Relaxed structures from a DFT study of one CO2 molecule in organosilicate glass (SiCOH) with one methyl group to three Si (modelled as Si30C10O55H30)

They can include metastable forms, forms that only their symmetry keeps from distorting, and reference structures, such as a clean host or a free molecule. Many lattices were held, and may come from another functional. Learned potentials proposed many of the starting structures, and made any amorphous part.

A cell of the film with one added CO2 (11 C, 30 H, 57 O and 30 Si atoms), relaxed in r2SCAN+rVV10:
128
Lattice="11.9281 0.253 0.5191 0.2599 12.0237 -0.0703 0.5195 -0.0606 11.5323" pbc="T T T"
Si 4.695 11.119 0.395
O 6.223 11.659 0.386
C 0.617 9.774 0.463
O 1.031 1.055 0.624
H 11.839 10.777 0.61
H 12.113 9.035 0.811
O 3.474 0.204 1.103
O 8.53 7.317 1.118
Si 9.034 5.782 1.228
O 5.123 7.209 1.21
O 4.333 3.011 1.322
O 4.601 9.768 1.262
O 11.997 3.735 1.388
H 6.882 4.645 1.424
Si 8.186 8.807 1.603
Si 11.958 5.335 1.655
Si 2.074 0.634 1.781
C 7.794 4.693 2.026
O 10.45 5.77 2.044
H 8.182 3.672 2.121
Si 5.236 8.547 2.108
H 9.928 0.484 2.303
Si 0.981 9.997 2.254
O 0.996 5.473 2.35
O 6.795 8.821 2.439
O 9.366 9.394 2.511
O 1.709 11.438 2.555
O 2.396 1.89 2.747
Si 3.678 2.898 2.803
O 1.963 8.819 2.76
H 8.303 0.345 2.967
H 7.517 5.058 3.022
C 9.622 12.199 3.115
H 6.128 11.506 3.203
O 3.179 4.346 3.284
O 4.439 8.325 3.482
Si 9.965 10.462 3.583
Si 1.897 5.264 3.69
O 11.567 10.201 3.685
H 4.451 11.295 3.737
O 4.795 2.341 3.805
H 9.65 0.829 4.014
Si 2.879 8.242 3.969
C 5.462 11.554 4.071
O 2.469 6.691 4.187
O 10.172 3.251 4.28
H 7.593 1.754 4.648
H 0.635 3.47 4.798
H 5.787 10.787 4.784
Si 5.238 1.21 4.901
C 9.596 3.994 4.975
O 9.323 10.14 5.032
C 0.961 4.48 5.065
H 5.379 6.483 5.086
H 4.482 4.976 5.315
H 2.783 10.281 5.315
H 6.25 4.964 5.352
C 6.911 1.704 5.504
C 2.744 9.206 5.522
H 0.385 0.529 5.6
C 5.361 5.538 5.638
O 9.018 4.742 5.662
H 12.013 5.327 5.867
H 6.896 2.692 5.972
H 1.602 4.402 5.952
O 4.117 1.245 6.111
H 1.83 9 6.086
H 7.333 0.997 6.226
H 11.673 8.634 6.184
H 3.593 8.963 6.167
Si 9.68 9.982 6.601
C 0.449 0.582 6.694
H 10.304 7.632 6.686
C 10.828 8.575 6.878
H 0.892 1.542 6.964
H 1.387 11.814 6.96
O 10.248 11.381 7.188
O 8.246 9.709 7.315
Si 5.386 5.81 7.441
Si 3.962 1.323 7.703
O 9.79 1.965 7.694
Si 10.715 0.621 7.947
O 6.834 6.436 7.873
O 4.203 6.828 7.929
H 11.216 8.539 7.901
O 2.836 2.427 8.087
O 5.848 10.429 8.053
O 3.736 11.921 8.245
O 5.199 4.401 8.264
O 5.382 1.77 8.367
O 7.577 3.288 8.351
Si 7.302 9.944 8.572
Si 9.117 3 8.74
O 3.513 9.293 8.669
O 9.965 4.378 8.752
Si 6.056 3.16 8.863
Si 4.445 10.603 8.85
O 1.98 4.683 9.103
Si 3.519 7.727 9.087
O 9.036 6.778 9.307
Si 7.441 7.002 9.259
O 1.982 7.277 9.324
Si 2.313 3.141 9.431
O 7.101 8.569 9.397
O 10.76 0.408 9.583
O 11.614 6.282 9.566
O 7.926 11.022 9.611
Si 10.128 5.661 9.725
Si 1.16 5.943 9.715
O 0.969 2.415 9.972
O 9.127 2.349 10.224
O 4.736 10.777 10.42
O 6.001 3.195 10.487
O 6.699 6.265 10.503
O 4.363 7.566 10.464
O 3.39 2.987 10.633
Si 10 1.128 10.826
Si 8.116 11.093 11.22
O 9.887 5.194 11.251
O 1.031 5.796 11.321
Si 5.307 6.551 11.297
Si 4.703 3.565 11.385
H 2.048 9.783 11.389
O 4.521 5.163 11.487
O 9.294 12.134 11.543
O 8.522 9.645 11.799
O 11.016 1.684 11.95
Si 12.487 2.334 12.029

A cell of the film with one added CO2 (11 C, 30 H, 57 O and 30 Si atoms), relaxed in r2SCAN+rVV10:
128
Lattice="11.9281 0.253 0.5191 0.2599 12.0237 -0.0703 0.5195 -0.0606 11.5323" pbc="T T T"
Si 4.692 11.106 0.389
O 6.22 11.644 0.389
Si 11.965 2.402 0.512
C 0.62 9.732 0.469
O 1.02 1.057 0.643
H 11.86 10.747 0.604
H 12.092 9.002 0.828
O 3.468 0.204 1.069
H 7.05 4.409 1.212
Si 9.042 5.805 1.229
O 5.17 7.22 1.179
O 8.543 7.341 1.152
O 4.318 3.008 1.339
O 4.576 9.767 1.274
O 12.005 3.746 1.402
Si 11.963 5.353 1.637
Si 8.186 8.833 1.622
Si 2.078 0.616 1.778
C 7.785 4.692 1.974
O 10.456 5.776 2.05
Si 5.237 8.545 2.101
H 9.99 0.518 2.329
H 8.245 3.768 2.341
O 1.029 5.517 2.3
Si 0.987 9.968 2.257
O 6.786 8.855 2.441
O 9.353 9.461 2.519
O 1.731 11.405 2.54
O 2.404 1.854 2.764
Si 3.669 2.884 2.821
H 7.243 5.166 2.799
O 1.952 8.785 2.779
H 8.365 0.424 2.997
C 9.42 0.229 3.215
H 6.109 11.51 3.197
O 3.142 4.32 3.308
O 4.434 8.275 3.463
Si 9.978 10.501 3.601
Si 1.863 5.257 3.675
O 11.575 10.201 3.692
H 4.434 11.3 3.741
O 4.798 2.345 3.821
H 9.724 0.876 4.045
Si 2.882 8.207 3.976
C 5.448 11.554 4.07
O 2.456 6.663 4.217
H 0.393 3.527 4.613
O 8.432 7.109 4.614
H 7.604 1.739 4.679
H 5.778 10.781 4.774
Si 5.238 1.205 4.911
C 0.828 4.466 4.972
C 8.716 6.094 5.122
H 5.446 6.423 5.065
O 9.338 10.187 5.051
H 6.159 4.817 5.343
H 4.41 5.018 5.331
H 2.746 10.256 5.309
C 6.913 1.673 5.524
C 2.776 9.183 5.526
H 0.393 0.486 5.634
O 9.004 5.079 5.625
C 5.346 5.493 5.634
H 11.936 5.37 5.811
H 1.435 4.237 5.856
H 6.916 2.65 6.016
O 4.116 1.242 6.121
H 11.69 8.664 6.138
H 1.904 8.933 6.137
H 3.668 8.993 6.129
H 7.321 0.945 6.233
Si 9.695 9.992 6.614
C 0.457 0.552 6.726
H 10.385 7.645 6.764
C 10.884 8.613 6.878
H 0.912 1.511 6.984
H 1.385 11.781 7.003
O 10.238 11.383 7.236
O 8.268 9.674 7.327
Si 5.398 5.791 7.433
Si 3.964 1.317 7.712
O 9.803 1.96 7.726
O 6.857 6.423 7.836
O 4.226 6.822 7.916
H 11.326 8.632 7.879
Si 10.721 0.619 7.983
O 5.864 10.435 8.037
O 2.835 2.415 8.101
O 5.208 4.397 8.278
O 3.743 11.912 8.252
O 5.381 1.765 8.381
O 7.579 3.28 8.368
Si 7.309 9.935 8.569
O 3.532 9.282 8.652
Si 9.122 3.003 8.753
O 9.956 4.388 8.756
Si 4.461 10.593 8.841
Si 6.059 3.152 8.88
O 1.976 4.677 9.088
Si 3.534 7.718 9.072
Si 7.443 6.996 9.234
O 9.041 6.796 9.284
O 1.994 7.271 9.297
Si 2.31 3.14 9.438
O 7.078 8.557 9.383
O 11.62 6.295 9.524
O 10.769 0.413 9.619
O 7.932 11.009 9.613
Si 10.135 5.681 9.71
Si 1.159 5.945 9.684
O 0.965 2.419 9.986
O 9.133 2.367 10.246
O 4.756 10.747 10.412
O 5.995 3.183 10.504
O 6.699 6.241 10.465
O 4.367 7.551 10.454
O 3.383 2.998 10.644
Si 9.997 1.141 10.851
O 9.911 5.243 11.246
Si 8.118 11.09 11.223
O 1.01 5.799 11.288
Si 5.323 6.544 11.283
Si 4.699 3.563 11.401
H 2.054 9.711 11.399
O 4.533 5.162 11.504
O 9.022 0.121 11.626
O 8.529 9.643 11.797
O 11.009 1.7 11.977

A cell of the film with one added CO2 (11 C, 30 H, 57 O and 30 Si atoms), relaxed in r2SCAN+rVV10:
128
Lattice="11.9281 0.253 0.5191 0.2599 12.0237 -0.0703 0.5195 -0.0606 11.5323" pbc="T T T"
O 8.1 9.745 0.305
Si 4.678 11.098 0.39
O 6.216 11.602 0.413
C 0.639 9.728 0.474
O 1.051 1.062 0.591
H 11.877 10.732 0.593
H 12.121 8.991 0.843
O 3.481 0.197 1.107
O 8.493 7.3 1.108
H 6.976 4.473 1.198
Si 9.03 5.772 1.188
O 5.135 7.19 1.19
O 4.547 9.734 1.234
O 4.311 2.993 1.282
O 11.98 3.735 1.353
Si 11.959 5.339 1.606
Si 8.189 8.792 1.615
Si 2.074 0.635 1.764
C 7.807 4.607 1.898
H 8.265 3.623 2.049
O 10.449 5.776 2.01
Si 5.218 8.531 2.083
O 1.026 5.469 2.278
Si 0.985 9.995 2.263
H 9.712 0.405 2.37
O 6.771 8.853 2.399
O 1.704 11.444 2.536
O 9.37 9.293 2.583
O 2.384 1.893 2.73
Si 3.676 2.891 2.772
O 1.951 8.829 2.815
H 7.404 4.955 2.852
H 8.135 0.183 3.13
H 6.042 11.475 3.165
C 9.473 12.1 3.215
O 3.189 4.341 3.256
O 4.432 8.289 3.458
Si 1.885 5.239 3.645
Si 9.951 10.383 3.647
O 11.564 10.246 3.677
O 4.799 2.323 3.76
H 4.39 11.282 3.778
Si 2.883 8.203 3.984
H 9.508 0.75 4.097
C 5.418 11.537 4.062
O 2.453 6.656 4.177
O 8.644 6.751 4.329
C 9.781 6.993 4.455
H 7.559 1.825 4.639
H 0.474 3.464 4.586
O 10.914 7.232 4.606
H 5.768 10.773 4.767
Si 5.22 1.201 4.874
C 0.919 4.393 4.961
H 5.475 6.536 5.072
O 9.41 9.946 5.11
H 4.536 5.046 5.256
H 6.304 4.996 5.322
H 2.688 10.197 5.405
C 6.884 1.701 5.491
H 0.376 0.376 5.611
C 5.422 5.581 5.606
C 2.822 9.122 5.571
H 1.575 4.129 5.8
H 12.047 5.281 5.869
H 6.839 2.667 6.002
O 4.09 1.258 6.074
H 3.776 8.987 6.091
H 7.335 0.979 6.18
H 2.033 8.776 6.242
H 11.894 9.008 6.625
C 0.418 0.425 6.705
Si 9.685 10.027 6.702
H 0.958 1.332 6.986
H 1.257 11.59 6.992
O 10.022 11.554 7.128
H 10.702 7.839 7.195
C 11.01 8.886 7.258
Si 5.423 5.83 7.412
O 8.253 9.643 7.368
Si 3.946 1.331 7.667
O 9.874 2.077 7.699
Si 10.66 0.656 7.934
O 6.871 6.45 7.865
O 4.24 6.845 7.904
O 2.81 2.425 8.049
O 5.862 10.465 8.048
O 5.22 4.415 8.222
O 3.73 11.926 8.214
O 5.364 1.783 8.328
O 7.581 3.269 8.337
H 11.295 9.08 8.299
Si 7.289 9.941 8.6
Si 9.135 3.074 8.728
O 9.902 4.496 8.692
O 3.533 9.301 8.657
Si 6.054 3.162 8.83
Si 4.448 10.622 8.835
O 1.951 4.683 9.052
Si 3.544 7.733 9.064
O 9.037 6.884 9.331
Si 7.432 7.027 9.266
O 2.005 7.279 9.284
Si 2.288 3.144 9.391
O 7.025 8.579 9.433
O 11.62 6.341 9.505
O 10.684 0.402 9.565
O 7.934 11.005 9.636
Si 10.129 5.745 9.691
Si 1.159 5.959 9.663
O 0.949 2.413 9.939
O 9.187 2.445 10.222
O 4.369 7.558 10.449
O 4.728 10.805 10.405
O 5.983 3.19 10.454
O 6.699 6.242 10.485
O 3.369 2.996 10.589
Si 9.98 1.166 10.817
O 9.93 5.239 11.206
Si 8.125 11.099 11.244
O 1.014 5.797 11.266
Si 5.308 6.536 11.279
Si 4.684 3.559 11.351
H 2.078 9.706 11.411
O 4.508 5.156 11.464
O 8.971 0.198 11.612
O 11.026 1.652 11.946
Si 12.488 2.327 12.001

A cell of the film with one added CO2 (11 C, 30 H, 57 O and 30 Si atoms), relaxed in r2SCAN+rVV10:
128
Lattice="11.9281 0.253 0.5191 0.2599 12.0237 -0.0703 0.5195 -0.0606 11.5323" pbc="T T T"
O 8.033 9.798 0.359
Si 4.639 11.119 0.417
O 10.429 1.868 0.517
Si 11.926 2.463 0.545
O 6.164 11.665 0.454
C 0.507 9.744 0.559
O 0.955 1.093 0.673
H 11.746 10.758 0.694
H 11.972 9.014 0.936
O 3.391 0.192 1.1
O 5.047 7.208 1.241
O 8.549 7.393 1.187
O 4.317 2.966 1.291
Si 9.082 5.865 1.266
O 4.523 9.765 1.276
O 12.028 3.824 1.406
H 6.937 4.717 1.457
Si 11.99 5.443 1.568
Si 8.154 8.869 1.68
Si 2.012 0.637 1.805
C 7.862 4.739 2.042
H 8.256 3.718 2.081
O 1.181 5.681 2.08
O 10.51 5.866 2.066
Si 5.167 8.551 2.126
Si 0.902 10.003 2.339
H 9.93 0.512 2.374
O 6.724 8.842 2.447
O 1.645 11.447 2.585
O 9.275 9.459 2.659
O 2.374 1.887 2.762
Si 3.667 2.883 2.778
O 1.876 8.827 2.861
H 8.302 0.452 3.037
H 7.611 5.052 3.06
O 3.173 4.348 3.216
H 6.086 11.508 3.224
C 9.353 0.251 3.263
Si 1.865 5.267 3.491
O 4.373 8.32 3.499
Si 9.904 10.536 3.701
O 4.779 2.345 3.791
O 11.503 10.247 3.794
H 4.409 11.299 3.762
Si 2.825 8.197 4.014
H 9.662 0.918 4.077
C 5.42 11.561 4.093
H 12.01 3.922 4.23
O 2.424 6.628 4.178
C 0.567 4.339 4.431
H 7.549 1.784 4.686
H 5.746 10.799 4.81
Si 5.194 1.224 4.91
H 4.906 5.206 5.075
H 0.944 3.702 5.234
H 5.776 6.748 5.172
O 9.259 10.255 5.157
H 6.646 5.234 5.423
H 11.723 5.255 5.352
H 2.738 10.182 5.421
C 6.855 1.727 5.53
C 5.692 5.744 5.603
C 2.75 9.101 5.605
H 0.36 0.36 5.727
H 6.822 2.722 5.983
O 4.052 1.269 6.099
H 1.892 8.847 6.23
H 3.655 8.88 6.177
H 11.767 8.926 6.235
H 7.274 1.035 6.267
O 2.966 4.642 6.344
C 2.169 5.468 6.557
H 10.503 7.761 6.635
Si 9.663 10.048 6.712
C 0.436 0.449 6.817
O 1.352 6.278 6.752
C 10.924 8.735 6.905
H 0.958 1.379 7.047
H 1.31 11.643 7.111
O 10.117 11.467 7.347
Si 5.477 5.874 7.417
O 8.28 9.635 7.46
Si 3.918 1.337 7.693
O 9.874 2.049 7.794
O 4.239 6.852 7.876
H 11.302 8.654 7.929
O 6.874 6.516 7.969
Si 10.693 0.652 8.079
O 2.764 2.395 8.116
O 5.885 10.478 8.085
O 5.247 4.446 8.191
O 3.734 11.921 8.233
O 5.336 1.807 8.337
O 7.572 3.259 8.334
O 3.556 9.303 8.655
Si 7.306 9.974 8.672
Si 9.109 3.07 8.783
Si 6.042 3.182 8.823
O 9.863 4.498 8.773
Si 4.462 10.625 8.853
O 1.936 4.685 9.072
Si 3.553 7.736 9.053
O 2.012 7.3 9.269
Si 2.259 3.146 9.442
O 9.034 6.921 9.413
Si 7.434 7.08 9.369
O 11.59 6.357 9.48
O 7.033 8.633 9.541
Si 1.135 5.994 9.615
O 10.717 0.469 9.719
Si 10.112 5.766 9.745
O 7.922 11.073 9.693
O 0.91 2.451 10.009
O 9.105 2.462 10.286
O 5.964 3.216 10.446
O 4.372 7.541 10.437
O 4.723 10.795 10.428
O 3.348 3.005 10.63
O 6.712 6.278 10.584
Si 9.94 1.234 10.925
O 0.953 5.865 11.202
O 9.947 5.3 11.282
Si 5.285 6.543 11.322
Si 8.086 11.163 11.305
Si 4.679 3.558 11.37
O 4.503 5.153 11.501
H 1.933 9.711 11.475
O 8.942 0.245 11.711

A cell of the film with one added CO2 (11 C, 30 H, 57 O and 30 Si atoms), relaxed in r2SCAN+rVV10:
128
Lattice="11.9281 0.253 0.5191 0.2599 12.0237 -0.0703 0.5195 -0.0606 11.5323" pbc="T T T"
O 6.258 11.65 0.29
C 0.602 9.822 0.38
Si 4.746 11.083 0.422
O 1.19 0.988 0.572
H 11.822 10.838 0.56
H 12.089 9.092 0.699
O 3.595 0.168 1.225
O 8.702 7.343 1.208
Si 9.071 5.767 1.277
O 5.272 7.154 1.252
O 4.735 9.724 1.28
O 4.325 3.058 1.399
O 11.94 3.546 1.462
H 6.822 4.819 1.539
Si 8.215 8.823 1.585
Si 11.969 5.15 1.714
Si 2.15 0.591 1.806
H 8.072 3.706 2.111
C 7.769 4.759 2.081
O 10.48 5.644 2.088
Si 5.329 8.501 2.148
Si 0.991 9.973 2.172
H 10.301 0.694 2.282
O 9.358 9.664 2.325
O 1.025 5.291 2.388
O 6.884 8.766 2.521
O 1.735 11.393 2.538
O 1.98 8.764 2.6
H 8.633 0.698 2.833
O 2.408 1.857 2.779
Si 3.688 2.869 2.881
C 9.652 0.406 3.107
H 7.589 5.093 3.108
H 6.344 11.507 3.259
O 3.186 4.285 3.449
Si 10.02 10.647 3.437
O 4.449 8.282 3.471
O 11.573 10.171 3.611
H 4.649 11.225 3.68
O 4.813 2.268 3.849
Si 1.892 5.225 3.763
Si 2.859 8.241 3.868
H 9.945 0.975 3.997
O 2.441 6.702 4.139
C 5.625 11.51 4.086
H 7.67 1.728 4.715
O 9.237 10.428 4.832
H 5.94 10.74 4.799
Si 5.312 1.153 4.94
H 0.584 3.512 4.918
H 3.068 10.357 5.022
C 0.908 4.532 5.15
H 5.199 6.364 5.174
C 2.627 9.388 5.286
H 6.074 4.834 5.354
H 4.319 4.865 5.492
H 1.566 9.568 5.485
H 0.46 0.499 5.584
C 6.967 1.686 5.553
C 5.229 5.421 5.728
H 11.946 5.391 5.871
H 9.539 7.708 5.867
H 11.198 8.295 5.871
H 6.946 2.679 6.011
H 1.499 4.5 6.072
O 4.199 1.128 6.161
H 3.112 9.039 6.2
H 7.376 0.988 6.292
C 10.245 8.353 6.405
Si 9.525 10.043 6.373
C 0.506 0.514 6.679
O 1.202 7.33 6.913
H 1.468 11.76 6.926
H 0.909 1.481 6.991
O 8.062 10.006 7.073
O 10.38 11.212 7.095
H 10.356 7.937 7.408
Si 5.397 5.685 7.522
C 0.786 8.241 7.519
Si 4.011 1.229 7.748
O 9.818 1.801 7.72
Si 10.776 0.466 7.909
O 6.886 6.277 7.854
O 2.915 2.369 8.11
O 4.265 6.724 8.086
O 5.776 10.372 8.138
O 5.26 4.274 8.347
O 3.695 11.858 8.296
O 5.428 1.645 8.447
O 7.643 3.159 8.439
Si 7.296 9.964 8.464
O 12.294 9.411 8.625
O 3.48 9.203 8.722
Si 9.188 2.84 8.791
O 10.054 4.212 8.837
Si 6.118 3.031 8.944
Si 4.38 10.54 8.927
O 2.06 4.631 9.075
O 7.298 8.509 9.147
O 9.134 6.642 9.226
Si 7.55 6.929 9.175
Si 3.584 7.657 9.216
Si 2.393 3.099 9.443
O 10.813 0.203 9.534
O 7.965 10.974 9.542
O 11.679 6.183 9.64
O 2.076 7.176 9.564
Si 10.192 5.541 9.758
Si 1.227 5.819 9.792
O 1.036 2.398 9.986
O 9.212 2.158 10.262
O 6.827 6.316 10.495
O 4.639 10.734 10.501
O 6.059 3.086 10.57
O 4.501 7.613 10.55
O 3.447 2.987 10.669
Si 10.093 0.912 10.801
Si 8.129 10.993 11.154
O 9.877 5.165 11.294
Si 5.447 6.55 11.32
H 2.023 9.847 11.296
Si 4.763 3.547 11.431
O 1.081 5.555 11.372
Si 0.637 1.957 11.495
O 4.656 5.158 11.453
O 9.389 11.918 11.53
O 8.366 9.498 11.716
O 11.157 1.445 11.884

A cell of the film (10 C, 30 H, 55 O and 30 Si atoms), relaxed in r2SCAN+rVV10:
125
Lattice="11.9281 0.253 0.5191 0.2599 12.0237 -0.0703 0.5195 -0.0606 11.5323" pbc="T T T"
Si 4.702 11.116 0.398
O 6.228 11.66 0.384
C 0.613 9.73 0.457
O 1.04 1.057 0.617
H 11.843 10.738 0.599
H 12.096 8.995 0.815
O 3.483 0.212 1.091
Si 9.078 5.806 1.246
O 5.134 7.221 1.2
O 8.568 7.34 1.163
O 4.291 3.027 1.343
O 4.602 9.777 1.284
O 12.016 3.741 1.395
H 6.918 4.688 1.494
Si 12.003 5.35 1.621
Si 8.187 8.829 1.619
Si 2.078 0.62 1.772
O 10.508 5.802 2.035
H 8.24 3.676 2.093
C 7.859 4.703 2.053
Si 5.238 8.546 2.116
Si 0.987 9.966 2.244
H 10.034 0.532 2.34
O 1.09 5.502 2.27
O 6.795 8.823 2.454
O 9.345 9.479 2.513
O 1.72 11.408 2.525
O 2.385 1.86 2.764
Si 3.661 2.877 2.832
O 1.963 8.788 2.76
H 8.401 0.453 2.988
H 7.64 5.029 3.075
C 9.45 0.244 3.216
H 6.138 11.47 3.229
O 3.155 4.303 3.366
O 4.437 8.3 3.484
Si 9.985 10.51 3.595
Si 1.876 5.261 3.676
O 11.577 10.189 3.684
H 4.451 11.273 3.736
O 4.797 2.304 3.803
Si 2.877 8.219 3.975
H 9.753 0.882 4.055
C 5.458 11.524 4.087
O 2.463 6.671 4.212
H 0.422 3.525 4.616
H 7.604 1.728 4.686
H 5.766 10.756 4.805
Si 5.238 1.182 4.911
C 0.789 4.501 4.949
O 9.337 10.195 5.041
H 5.412 6.444 5.083
H 4.47 4.968 5.327
H 2.771 10.273 5.299
H 6.234 4.898 5.355
C 6.908 1.663 5.527
C 2.74 9.199 5.518
H 0.388 0.51 5.63
C 5.368 5.504 5.643
H 11.853 5.388 5.689
H 1.342 4.35 5.884
H 6.898 2.642 6.014
O 4.117 1.226 6.12
H 1.83 8.993 6.086
H 7.316 0.941 6.244
H 11.671 8.631 6.168
H 3.593 8.971 6.164
H 10.289 7.633 6.637
Si 9.689 9.992 6.607
C 0.456 0.581 6.722
C 10.82 8.566 6.854
H 0.892 1.551 6.973
H 1.403 11.826 6.997
O 10.271 11.366 7.232
O 8.25 9.715 7.309
Si 5.4 5.793 7.443
Si 3.961 1.313 7.711
O 9.79 1.946 7.737
O 6.854 6.415 7.865
O 4.229 6.827 7.922
H 11.2 8.502 7.878
Si 10.728 0.615 7.984
O 2.833 2.416 8.088
O 5.858 10.451 8.053
O 5.203 4.395 8.282
O 3.732 11.917 8.263
O 5.375 1.762 8.384
O 7.573 3.27 8.382
Si 7.308 9.952 8.568
O 3.528 9.29 8.655
Si 9.114 2.988 8.77
O 9.943 4.378 8.768
Si 6.05 3.149 8.887
Si 4.453 10.601 8.854
O 1.976 4.68 9.051
Si 3.529 7.725 9.072
O 9.037 6.791 9.311
Si 7.442 7.003 9.252
O 1.987 7.276 9.279
Si 2.306 3.147 9.42
O 7.089 8.569 9.376
O 11.613 6.286 9.531
O 10.778 0.405 9.62
O 7.941 11.018 9.614
Si 10.128 5.671 9.725
Si 1.164 5.942 9.665
O 0.96 2.43 9.971
O 9.13 2.346 10.259
O 4.745 10.754 10.427
O 5.982 3.184 10.511
O 6.695 6.27 10.494
O 4.353 7.564 10.46
O 3.372 3.011 10.634
Si 10.008 1.125 10.856
Si 8.122 11.089 11.224
O 9.909 5.228 11.26
O 1.05 5.785 11.269
Si 5.306 6.557 11.293
Si 4.684 3.572 11.401
H 2.044 9.722 11.382
Si 0.568 2.089 11.511
O 4.521 5.172 11.497
O 9.304 12.121 11.566
O 8.506 9.632 11.795
O 11.022 1.693 11.975
